Relaxed surfaces of Ti2GaN (P63/mmc)

Miller indices refer to the conventional cell with roughly a = 3.0 Å, c = 13.3 Å. A slab's termination, or an adsorbate's site, needn't be the most stable one. Unless it was free, the lattice is the bulk crystal's, which may come from another functional.

A (0001) slab with Ga beyond the crystal's formula (Ga3N2Ti4), relaxed in r2SCAN:
9
Lattice="2.9979 0 0 -1.499 2.5963 0 0 0 27.953" pbc="T T F"
Ga 0 1.731 7.338
Ti 1.499 0.865 9.503
N 0 0 10.675
Ti 0 1.731 11.818
Ga 1.499 0.865 13.976
Ti 0 1.731 16.135
N 0 0 17.278
Ti 1.499 0.865 18.45
Ga 0 1.731 20.615

A (0001) slab with NTi2 beyond the crystal's formula (Ga2N3Ti6), relaxed in r2SCAN:
11
Lattice="2.9979 0 0 -1.499 2.5963 0 0 0 30.2556" pbc="T T F"
Ti 1.499 0.865 7.372
N 0 0 8.497
Ti 0 1.731 9.646
Ga 1.499 0.865 11.813
Ti 0 1.731 13.972
N 0 0 15.128
Ti 1.499 0.865 16.284
Ga 0 1.731 18.443
Ti 1.499 0.865 20.61
N 0 0 21.759
Ti 0 1.731 22.883
